Relaxed surfaces of NiCuBe2 (Fm-3m)

Miller indices refer to the conventional cell with roughly a = 5.3 Å. A slab's termination, or an adsorbate's site, needn't be the most stable one. Unless it was free, the lattice is the bulk crystal's, which may come from another functional.

A (110) slab (10 Be, 5 Cu and 5 Ni atoms), relaxed in r2SCAN:
20
Lattice="3.7229 0 0 0 5.2649 0 0 0 21.5857" pbc="T T F"
Be 1.861 1.245 7.062
Cu 0 2.632 7.089
Be 1.861 4.02 7.062
Ni 0 0 7.201
Be 0 1.327 8.934
Ni 1.861 2.632 8.914
Be 0 3.938 8.934
Cu 1.861 0 8.989
Ni 0 0 10.793
Be 1.861 1.356 10.793
Cu 0 2.632 10.793
Be 1.861 3.909 10.793
Cu 1.861 0 12.597
Be 0 1.327 12.652
Ni 1.861 2.632 12.672
Be 0 3.938 12.652
Ni 0 0 14.385
Be 1.861 1.245 14.523
Cu 0 2.632 14.497
Be 1.861 4.02 14.523

A (110) slab with H added as an adsorbate (20 Be, 10 Cu, 1 H and 10 Ni atoms), relaxed in r2SCAN with the first 24 atoms held:
41
Lattice="3.7229 5.2649 0 -3.7229 5.2649 0 0 0 21.5857" pbc="T T F"
Cu 0 2.632 5.839
Be -1.861 4.02 5.812
Be 1.861 4.02 5.812
Be -1.861 6.51 5.812
Be 1.861 6.51 5.812
Cu 0 7.897 5.839
Ni 0 0 5.951
Ni 0 5.265 5.951
Be 0 1.327 7.684
Ni -1.861 2.632 7.664
Ni 1.861 2.632 7.664
Be 0 3.938 7.684
Cu -1.861 5.265 7.739
Cu 1.861 5.265 7.739
Be 0 6.592 7.684
Be 0 9.203 7.684
Ni 0 0 9.543
Cu 0 2.632 9.543
Be -1.861 3.909 9.543
Be 1.861 3.909 9.543
Ni 0 5.265 9.543
Be -1.861 6.621 9.543
Be 1.861 6.621 9.543
Cu 0 7.897 9.543
Cu -1.872 5.265 11.347
Cu 1.869 5.272 11.348
Be 0.001 1.326 11.355
Be -0.001 3.921 11.409
Be 0.002 6.594 11.405
Ni -1.869 7.881 11.429
Ni 1.867 7.879 11.417
Be -0.002 9.201 11.426
Ni 0.015 5.246 13.125
Ni 0.022 0.054 13.158
Be -1.86 4.024 13.239
Be 1.887 4.003 13.235
Cu 0.025 7.896 13.246
Cu 0.016 2.624 13.256
Be -1.796 6.51 13.254
Be 1.867 6.504 13.309
H -0.484 1.209 14.195

A (110) slab with H added as an adsorbate (20 Be, 10 Cu, 1 H and 10 Ni atoms), relaxed in r2SCAN with the first 24 atoms held:
41
Lattice="3.7229 5.2649 0 -3.7229 5.2649 0 0 0 21.5857" pbc="T T F"
Cu 0 2.632 5.839
Be -1.861 4.02 5.812
Be 1.861 4.02 5.812
Be -1.861 6.51 5.812
Be 1.861 6.51 5.812
Cu 0 7.897 5.839
Ni 0 0 5.951
Ni 0 5.265 5.951
Be 0 1.327 7.684
Ni -1.861 2.632 7.664
Ni 1.861 2.632 7.664
Be 0 3.938 7.684
Cu -1.861 5.265 7.739
Cu 1.861 5.265 7.739
Be 0 6.592 7.684
Be 0 9.203 7.684
Ni 0 0 9.543
Cu 0 2.632 9.543
Be -1.861 3.909 9.543
Be 1.861 3.909 9.543
Ni 0 5.265 9.543
Be -1.861 6.621 9.543
Be 1.861 6.621 9.543
Cu 0 7.897 9.543
Cu -1.868 5.265 11.324
Be -0.004 1.333 11.401
Ni 1.841 2.619 11.44
Be -0.007 3.945 11.382
Cu 1.883 5.265 11.356
Be -0.007 6.585 11.382
Ni 1.841 7.911 11.44
Be -0.004 9.196 11.401
Ni 0.002 5.265 13.107
Cu -0.05 2.668 13.228
Ni 3.671 5.265 13.16
Cu -0.05 7.862 13.228
Be 1.825 4.009 13.261
Be -1.914 4.064 13.288
Be -1.914 6.466 13.288
Be 1.825 6.521 13.261
H -2.632 5.265 14.24

A (110) slab with CH3 added as an adsorbate (20 Be, 1 C, 10 Cu, 3 H and 10 Ni atoms), relaxed in r2SCAN with the first 24 atoms held:
44
Lattice="3.7229 5.2649 0 -3.7229 5.2649 0 0 0 21.5857" pbc="T T F"
Cu 0 2.632 5.839
Be -1.861 4.02 5.812
Be 1.861 4.02 5.812
Be -1.861 6.51 5.812
Be 1.861 6.51 5.812
Cu 0 7.897 5.839
Ni 0 0 5.951
Ni 0 5.265 5.951
Be 0 1.327 7.684
Ni -1.861 2.632 7.664
Ni 1.861 2.632 7.664
Be 0 3.938 7.684
Cu -1.861 5.265 7.739
Cu 1.861 5.265 7.739
Be 0 6.592 7.684
Be 0 9.203 7.684
Ni 0 0 9.543
Cu 0 2.632 9.543
Be -1.861 3.909 9.543
Be 1.861 3.909 9.543
Ni 0 5.265 9.543
Be -1.861 6.621 9.543
Be 1.861 6.621 9.543
Cu 0 7.897 9.543
Cu -1.873 5.261 11.336
Be 0.006 1.319 11.377
Be -0.003 3.908 11.415
Cu 1.872 5.281 11.361
Be -0.002 6.594 11.394
Ni -1.869 7.884 11.415
Ni 1.869 7.867 11.431
Be 0.001 9.216 11.436
Ni 0.03 5.246 13.112
Be -1.846 4.029 13.199
Be 1.898 3.978 13.192
Ni -3.675 5.316 13.205
Be -1.756 6.514 13.203
Cu 0.038 7.889 13.233
Cu 0.039 2.622 13.267
Be 1.896 6.501 13.375
C -0.617 1.205 14.881
H -0.108 0.327 15.305
H -0.116 2.087 15.311
H 2.094 6.466 15.316

A (110) slab with CH3 added as an adsorbate (20 Be, 1 C, 10 Cu, 3 H and 10 Ni atoms), relaxed in r2SCAN with the first 24 atoms held:
44
Lattice="3.7229 5.2649 0 -3.7229 5.2649 0 0 0 21.5857" pbc="T T F"
Cu 0 2.632 5.839
Be -1.861 4.02 5.812
Be 1.861 4.02 5.812
Be -1.861 6.51 5.812
Be 1.861 6.51 5.812
Cu 0 7.897 5.839
Ni 0 0 5.951
Ni 0 5.265 5.951
Be 0 1.327 7.684
Ni -1.861 2.632 7.664
Ni 1.861 2.632 7.664
Be 0 3.938 7.684
Cu -1.861 5.265 7.739
Cu 1.861 5.265 7.739
Be 0 6.592 7.684
Be 0 9.203 7.684
Ni 0 0 9.543
Cu 0 2.632 9.543
Be -1.861 3.909 9.543
Be 1.861 3.909 9.543
Ni 0 5.265 9.543
Be -1.861 6.621 9.543
Be 1.861 6.621 9.543
Cu 0 7.897 9.543
Be 0.026 1.325 11.407
Ni -1.823 2.596 11.434
Be 0.003 3.949 11.363
Cu -1.885 5.265 11.354
Cu 1.877 5.265 11.356
Be 0.003 6.58 11.363
Ni -1.823 7.934 11.434
Be 0.026 9.205 11.407
Ni 0.009 5.265 13.082
Cu 0.089 2.686 13.205
Be -1.785 3.985 13.232
Ni -3.626 5.265 13.196
Be -1.785 6.545 13.232
Cu 0.089 7.844 13.205
Be 1.954 4.079 13.344
Be 1.954 6.451 13.344
C 2.614 5.265 14.868
H 2.043 4.4 15.25
H 2.043 6.13 15.25
H 3.573 5.265 15.398

A (110) slab with CH3 added as an adsorbate (20 Be, 1 C, 10 Cu, 3 H and 10 Ni atoms), relaxed in r2SCAN with the first 24 atoms held:
44
Lattice="3.7229 5.2649 0 -3.7229 5.2649 0 0 0 21.5857" pbc="T T F"
Cu 0 2.632 5.839
Be -1.861 4.02 5.812
Be 1.861 4.02 5.812
Be -1.861 6.51 5.812
Be 1.861 6.51 5.812
Cu 0 7.897 5.839
Ni 0 0 5.951
Ni 0 5.265 5.951
Be 0 1.327 7.684
Ni -1.861 2.632 7.664
Ni 1.861 2.632 7.664
Be 0 3.938 7.684
Cu -1.861 5.265 7.739
Cu 1.861 5.265 7.739
Be 0 6.592 7.684
Be 0 9.203 7.684
Ni 0 0 9.543
Cu 0 2.632 9.543
Be -1.861 3.909 9.543
Be 1.861 3.909 9.543
Ni 0 5.265 9.543
Be -1.861 6.621 9.543
Be 1.861 6.621 9.543
Cu 0 7.897 9.543
Be -0.009 1.339 11.412
Ni 1.807 2.632 11.448
Be -0.009 3.926 11.412
Cu -1.855 5.231 11.361
Cu 1.868 5.299 11.361
Be -0.029 6.599 11.37
Ni 1.829 7.897 11.403
Be -0.029 9.196 11.37
Ni -3.66 5.211 13.107
Ni 0.063 5.319 13.107
Cu -0.031 7.897 13.187
Cu 0.082 2.632 13.296
Be 1.912 4.06 13.254
Be -1.811 6.47 13.254
Be -1.766 3.911 13.369
Be 1.957 6.619 13.369
C -1.213 2.632 14.943
H -1.809 3.499 15.275
H 1.914 7.031 15.275
H -0.304 2.632 15.552
